Relaxed surfaces of CdSn2PdO7 (Cmcm)

Miller indices refer to the conventional cell with roughly a = 9.9 Å, b = 7.4 Å, c = 6.9 Å. A slab's termination, or an adsorbate's site, needn't be the most stable one. Unless it was free, the lattice is the bulk crystal's, which may come from another functional.

A (101) slab (8 Cd, 56 O, 8 Pd and 16 Sn atoms), relaxed in r2SCAN+rVV10 with the first 38 atoms held:
88
Lattice="7.2753 0 0 0 12.142 0 0 0 25.7723" pbc="T T F"
O 5.054 5.196 10.848
O 5.859 11.267 10.848
O 7.223 1.694 10.933
O 3.69 7.765 10.933
Sn 5.315 1.104 11.344
Sn 5.598 7.175 11.344
Cd 0 3.971 11.462
Pd 3.638 3.971 11.462
Pd 0 10.042 11.462
Cd 3.638 10.042 11.462
Sn 1.678 0.766 11.58
Sn 1.96 6.837 11.58
O 3.585 0.176 11.991
O 0.052 6.247 11.991
O 2.222 2.746 12.076
O 1.416 8.817 12.076
O 5.054 2.971 12.399
O 5.859 9.042 12.399
O 2.797 4.963 12.886
O 0.84 11.034 12.886
O 5.859 0.885 13.373
O 5.054 6.956 13.373
O 1.416 1.11 13.696
O 2.222 7.181 13.696
O 0.052 3.68 13.781
O 3.585 9.751 13.781
Sn 1.96 3.09 14.192
Sn 1.678 9.161 14.192
Cd 0 5.956 14.31
Pd 3.638 5.956 14.31
Pd 0 12.027 14.31
Cd 3.638 12.027 14.31
Sn 5.598 2.752 14.428
Sn 5.315 8.823 14.428
O 3.69 2.161 14.839
O 7.223 8.232 14.839
O 5.054 4.731 14.924
O 5.859 10.802 14.924
O 3.124 0.368 7.318
O 5.146 3.047 7.619
O 5.824 9.315 7.768
O 2.017 3.118 7.942
O 1.513 9.328 8.032
O 3.552 5.74 8.07
O 0.016 11.936 8.115
Cd 7.246 2.029 8.449
Pd 3.587 1.936 8.505
Pd 7.26 8.203 8.542
Sn 1.956 11.323 8.509
Cd 3.636 8.077 8.59
Sn 1.79 4.98 8.654
Sn 5.214 4.768 8.764
Sn 5.575 11.065 8.751
O 5.782 6.848 9.016
O 7.183 4.326 9.088
O 3.719 10.335 9.189
O 5.032 0.843 9.261
O 1.407 6.975 9.306
O 2.194 1.036 9.572
O 4.353 3.102 9.916
O 6.524 8.764 10.192
O 1.421 11.045 10.547
O 2.183 4.968 10.618
O 2.216 4.953 15.226
O 1.455 11.03 15.154
O 4.389 7.233 15.581
O 6.56 0.754 15.856
O 1.444 2.82 16.201
O 5.881 3.013 16.511
O 2.23 9.023 16.466
O 7.194 5.663 16.584
O 3.73 11.672 16.685
O 5.131 9.15 16.756
Sn 5.338 4.933 17.021
Sn 5.699 11.23 17.009
Sn 1.848 11.018 17.118
Pd 3.653 7.795 17.231
Cd 0.001 7.921 17.182
Cd 3.667 1.827 17.323
Pd 0.05 1.92 17.268
Sn 1.682 4.675 17.263
O 3.622 4.062 17.658
O 2.125 6.67 17.74
O 0.086 10.258 17.703
O 1.621 0.738 17.83
O 5.089 6.683 18.004
O 5.767 0.809 18.153
O 0.514 3.488 18.454

A (001) slab (8 Cd, 56 O, 8 Pd and 16 Sn atoms), relaxed in r2SCAN+rVV10 with the first 32 atoms held:
88
Lattice="7.2753 0 0 0 9.9607 0 0 0 28.267" pbc="T T F"
O 4.478 0 12.398
O 7.223 1.565 12.398
Sn 5.315 2.284 12.398
Sn 1.678 2.696 12.398
O 3.585 3.415 12.398
O 0.84 4.98 12.398
O 3.585 6.545 12.398
Sn 1.678 7.265 12.398
Sn 5.315 7.677 12.398
O 7.223 8.396 12.398
O 2.222 1.356 13.937
O 5.859 3.624 13.937
O 5.859 6.336 13.937
O 2.222 8.605 13.937
Cd 0 0 14.134
Pd 3.638 0 14.134
Pd 0 4.98 14.134
Cd 3.638 4.98 14.134
O 5.054 1.356 14.33
O 1.416 3.624 14.33
O 1.416 6.336 14.33
O 5.054 8.605 14.33
O 2.797 0 15.869
O 0.052 1.565 15.869
Sn 1.96 2.284 15.869
Sn 5.598 2.696 15.869
O 3.69 3.415 15.869
O 6.435 4.98 15.869
O 3.69 6.545 15.869
Sn 5.598 7.265 15.869
Sn 1.96 7.677 15.869
O 0.052 8.396 15.869
Cd 5.396 0 7.183
O 5.309 1.995 7.162
O 5.309 7.966 7.162
O 1.459 3.247 7.34
O 1.459 6.713 7.34
Pd 0.952 4.98 7.531
O 6.694 4.98 8.686
O 2.897 0 8.765
O 0.13 1.573 9.022
Sn 2.05 2.154 9.043
Sn 5.624 2.64 8.976
Sn 5.624 7.321 8.976
Sn 2.05 7.807 9.043
O 0.13 8.387 9.022
O 3.703 3.306 9.054
O 3.703 6.655 9.054
O 5.104 1.32 10.487
O 1.461 3.618 10.487
O 1.461 6.343 10.487
O 5.104 8.641 10.487
Cd 0.01 0 10.646
Pd 3.662 0 10.644
Pd 0.051 4.98 10.614
Cd 3.595 4.98 10.577
O 5.888 3.648 10.798
O 5.888 6.313 10.798
O 2.242 1.303 10.929
O 2.242 8.658 10.929
O 1.396 3.677 17.338
O 1.396 6.283 17.338
O 5.025 1.333 17.469
O 5.025 8.628 17.469
Cd 3.628 4.98 17.621
Pd 7.251 4.98 17.623
Cd 0.043 0 17.69
Pd 3.587 0 17.653
O 2.176 1.363 17.78
O 5.809 3.66 17.78
O 5.809 6.3 17.78
O 2.176 8.598 17.78
O 7.21 1.675 19.214
Sn 1.587 2.826 19.224
O 3.508 3.407 19.245
O 3.508 6.554 19.245
Sn 1.587 7.134 19.224
O 7.21 8.286 19.214
Sn 5.289 2.34 19.291
Sn 5.289 7.62 19.291
O 0.741 4.98 19.502
O 4.219 0 19.581
Pd 2.685 0 20.736
O 2.178 1.733 20.927
O 2.178 8.228 20.927
O 5.604 2.985 21.105
Cd 5.517 4.98 21.084
O 5.604 6.975 21.105

A (101) slab (12 Cd, 84 O, 12 Pd and 24 Sn atoms), relaxed in r2SCAN+rVV10 with the first 46 atoms held:
132
Lattice="7.2753 0 0 0 12.142 0 0 0 31.4684" pbc="T T F"
O 2.797 4.963 12.886
O 0.84 11.034 12.886
O 5.859 0.885 13.373
O 5.054 6.956 13.373
O 1.416 1.11 13.696
O 2.222 7.181 13.696
O 0.052 3.68 13.781
O 3.585 9.751 13.781
Sn 1.96 3.09 14.192
Sn 1.678 9.161 14.192
Cd 0 5.956 14.31
Pd 3.638 5.956 14.31
Pd 0 12.027 14.31
Cd 3.638 12.027 14.31
Sn 5.598 2.752 14.428
Sn 5.315 8.823 14.428
O 3.69 2.161 14.839
O 7.223 8.232 14.839
O 5.054 4.731 14.924
O 5.859 10.802 14.924
O 2.222 4.956 15.247
O 1.416 11.027 15.247
O 6.435 0.878 15.734
O 4.478 6.949 15.734
O 1.416 2.87 16.221
O 2.222 8.941 16.221
O 5.859 3.095 16.544
O 5.054 9.166 16.544
O 7.223 5.665 16.629
O 3.69 11.736 16.629
Sn 5.315 5.075 17.04
Sn 5.598 11.146 17.04
Pd 0 1.87 17.158
Cd 3.638 1.87 17.158
Cd 0 7.941 17.158
Pd 3.638 7.941 17.158
Sn 1.678 4.737 17.276
Sn 1.96 10.808 17.276
O 3.585 4.147 17.687
O 0.052 10.218 17.687
O 1.416 0.646 17.772
O 2.222 6.717 17.772
O 5.859 0.871 18.095
O 5.054 6.942 18.095
O 0.84 2.863 18.582
O 2.797 8.934 18.582
O 3.598 0.115 7.507
O 5.206 3.066 7.598
O 2.018 3.059 7.71
O 5.765 9.39 7.815
O 3.544 5.816 7.952
O 1.486 9.366 7.98
O 7.273 11.986 8.078
Pd 3.632 1.985 8.44
Cd 7.263 2.061 8.392
Cd 3.616 8.099 8.55
Pd 7.24 8.246 8.51
Sn 1.944 11.302 8.539
Sn 1.905 4.877 8.64
Sn 5.38 11.246 8.581
Sn 5.242 4.859 8.659
O 5.765 6.888 8.941
O 7.22 4.335 9.024
O 1.403 6.996 9.262
O 3.667 10.305 9.268
O 5.097 1.074 9.376
O 2.198 1.064 9.476
O 3.776 3.559 9.527
O 6.645 8.649 10.247
O 1.409 11.086 10.546
O 2.079 5.021 10.653
O 5.846 11.208 10.749
O 5.074 5.197 10.793
O 3.665 7.723 10.902
O 7.246 1.699 10.968
Sn 5.572 7.145 11.317
Sn 5.386 1 11.402
Pd 3.568 4.017 11.409
Cd 7.187 3.962 11.432
Pd 0.018 10.037 11.448
Sn 1.71 0.809 11.527
Sn 1.874 6.93 11.471
Cd 3.709 10.028 11.47
O 3.589 0.172 12.003
O 0.03 6.258 11.978
O 2.213 2.771 12.068
O 1.44 8.854 12.076
O 5.039 2.938 12.218
O 5.84 9.064 12.397
O 5.073 10.904 19.071
O 5.874 4.889 19.25
O 1.425 5.055 19.401
O 2.197 11.114 19.392
O 3.608 1.569 19.491
O 0.049 7.655 19.466
Sn 1.928 7.017 19.941
Sn 1.764 0.896 19.997
Cd 3.726 3.865 20.037
Pd 3.62 9.932 20.02
Cd 7.204 9.94 19.999
Pd 0.07 3.81 20.059
Sn 5.527 6.827 20.067
Sn 5.341 0.681 20.152
O 3.668 6.127 20.5
O 7.248 0.103 20.567
O 5.839 2.629 20.676
O 5.067 8.76 20.719
O 1.558 2.805 20.815
O 2.229 8.882 20.923
O 4.268 11.319 21.222
O 7.137 4.267 21.941
O 1.439 6.762 21.992
O 5.816 6.753 22.093
O 2.235 0.83 22.206
O 7.246 9.664 22.201
O 3.693 3.491 22.445
O 5.148 0.938 22.527
Sn 1.733 2.95 22.828
Sn 5.671 2.967 22.809
Sn 1.694 8.666 22.929
Sn 5.533 8.723 22.888
Cd 0.022 11.869 22.918
Pd 0.005 5.841 23.029
Pd 3.673 11.722 22.959
Cd 3.65 5.765 23.076
O 3.64 7.982 23.391
O 0.094 2.011 23.517
O 2.152 10.603 23.488
O 5.148 10.579 23.653
O 1.62 4.767 23.758
O 5.707 4.76 23.87
O 0.04 7.711 23.961
